Relaxed structures: Fm-3m Co2MnAl(100) on I4/mmm NbPd3(001)

1 cell of Co2MnAl(100) on 1 of NbPd3(001), with [01-1] along [100]; the film is strained by −2.4% and −2.4% in the plane and +2.6% along its normal. The learned potential PET-MAD placed the film on the substrate, for up to three pairs of terminations. DFT then relaxed up to 6 Å on each side of the interface, with the rest of the substrate held and the rest of the film rigid, and the same atoms of each slab alone.

The interface (5 Al, 10 Co, 5 Mn, 3 Nb and 9 Pd atoms), relaxed in r2SCAN+rVV10:
32
Lattice="3.8963 0 0 0 3.8963 0 0 0 38.4" pbc="T T F"
Pd 1.95 0.003 6.794
Pd 0.002 1.951 6.795
Nb 0.003 0.004 8.643
Pd 1.947 1.95 8.663
Pd 1.95 0.001 10.67
Pd 0.002 1.949 10.67
Nb 1.95 1.948 12.629
Pd 0.002 0 12.662
Pd 0.002 1.948 14.658
Pd 1.95 3.896 14.662
Nb 0.002 3.896 16.541
Pd 1.95 1.948 16.89
Mn 0.002 1.947 18.628
Al 1.95 3.895 18.634
Co 0.002 3.895 20.048
Co 1.95 1.947 20.066
Al 0.002 1.947 21.548
Mn 1.95 3.895 21.53
Co 1.95 1.947 22.974
Co 0.002 3.895 22.974
Mn 0.002 1.947 24.433
Al 1.95 3.895 24.433
Co 1.95 1.947 25.881
Co 0.002 3.895 25.881
Al 0.002 1.947 27.33
Mn 1.95 3.895 27.33
Co 1.95 1.947 28.779
Co 0.002 3.895 28.779
Mn 0.002 1.947 30.227
Al 1.95 3.895 30.227
Co 1.95 1.947 31.676
Co 0.002 3.895 31.676

The strained slab of Fm-3m Co2MnAl(100) alone (5 Al, 10 Co and 5 Mn atoms), relaxed in r2SCAN+rVV10:
20
Lattice="3.8963 0 0 0 3.8963 0 0 0 26.88" pbc="T T F"
Mn 0.004 1.946 6.875
Al 1.953 3.894 6.975
Co 1.952 1.946 8.334
Co 0.005 3.893 8.334
Al 0.004 1.946 9.811
Mn 1.953 3.894 9.815
Co 1.952 1.946 11.261
Co 0.004 3.894 11.26
Mn 0.004 1.946 12.716
Al 1.953 3.894 12.716
Co 1.953 1.946 14.164
Co 0.004 3.894 14.164
Al 0.004 1.946 15.613
Mn 1.953 3.894 15.613
Co 1.953 1.946 17.061
Co 0.004 3.894 17.061
Mn 0.004 1.946 18.51
Al 1.953 3.894 18.51
Co 1.953 1.946 19.959
Co 0.004 3.894 19.959

The interface (5 Al, 10 Co, 5 Mn, 3 Nb and 9 Pd atoms), relaxed in r2SCAN+rVV10:
32
Lattice="3.8963 0 0 0 3.8963 0 0 0 38.4" pbc="T T F"
Pd 1.95 0.003 6.871
Pd 0.002 1.951 6.872
Nb 0.003 0.004 8.719
Pd 1.947 1.95 8.739
Pd 1.95 0.001 10.746
Pd 0.002 1.949 10.747
Pd 0.002 0 12.726
Nb 1.95 1.948 12.742
Pd 1.95 0 14.711
Pd 0.002 1.948 14.711
Nb 0.002 3.896 16.747
Pd 1.95 1.948 16.776
Co 0.002 1.948 18.441
Co 1.951 3.896 18.441
Mn 1.951 1.948 19.95
Al 0.003 3.896 19.965
Co 0.003 1.947 21.396
Co 1.951 3.896 21.396
Al 1.951 1.948 22.854
Mn 0.003 3.896 22.852
Co 0.003 1.948 24.3
Co 1.951 3.896 24.3
Mn 1.951 1.948 25.748
Al 0.003 3.896 25.748
Co 0.003 1.948 27.197
Co 1.951 3.896 27.197
Al 1.951 1.948 28.645
Mn 0.003 3.896 28.645
Co 0.003 1.948 30.094
Co 1.951 3.896 30.094
Mn 1.951 1.948 31.543
Al 0.003 3.896 31.543

The strained slab of Fm-3m Co2MnAl(100) alone (5 Al, 10 Co and 5 Mn atoms), relaxed in r2SCAN+rVV10:
20
Lattice="3.8963 0 0 0 3.8963 0 0 0 26.88" pbc="T T F"
Co 0.004 1.946 6.745
Co 1.953 3.894 6.745
Mn 1.953 1.946 8.365
Al 0.005 3.894 8.365
Co 0.005 1.946 9.814
Co 1.953 3.894 9.814
Al 1.953 1.946 11.274
Mn 0.005 3.894 11.267
Co 0.005 1.946 12.716
Co 1.953 3.894 12.716
Mn 1.953 1.946 14.164
Al 0.005 3.894 14.164
Co 0.005 1.946 15.613
Co 1.953 3.894 15.613
Al 1.953 1.946 17.061
Mn 0.005 3.894 17.061
Co 0.005 1.946 18.51
Co 1.953 3.894 18.51
Mn 1.953 1.946 19.959
Al 0.005 3.894 19.959

The interface (5 Al, 10 Co, 5 Mn, 3 Nb and 9 Pd atoms), relaxed in r2SCAN+rVV10:
32
Lattice="3.8963 0 0 0 3.8963 0 0 0 38.4" pbc="T T F"
Pd 3.894 0.004 6.773
Nb 1.949 1.952 6.832
Pd 1.949 0.001 8.746
Pd 0.002 1.949 8.748
Pd 1.949 1.95 10.749
Nb 3.892 0.002 10.786
Pd 1.947 0 12.776
Pd 3.895 1.948 12.776
Nb 1.948 1.947 14.733
Pd 3.896 3.894 14.817
Pd 0 1.945 16.769
Pd 1.948 3.893 16.769
Al 1.948 1.944 18.566
Mn 0 3.892 18.584
Co 0 1.944 20.018
Co 1.948 3.891 20.019
Mn 1.948 1.943 21.483
Al 0 3.891 21.498
Co 0 1.943 22.929
Co 1.948 3.891 22.929
Al 1.948 1.943 24.386
Mn 0 3.891 24.386
Co 0 1.943 25.834
Co 1.948 3.891 25.834
Mn 1.948 1.943 27.283
Al 0 3.891 27.283
Co 0 1.943 28.732
Co 1.948 3.891 28.732
Al 1.948 1.943 30.18
Mn 0 3.891 30.18
Co 0 1.943 31.629
Co 1.948 3.891 31.629
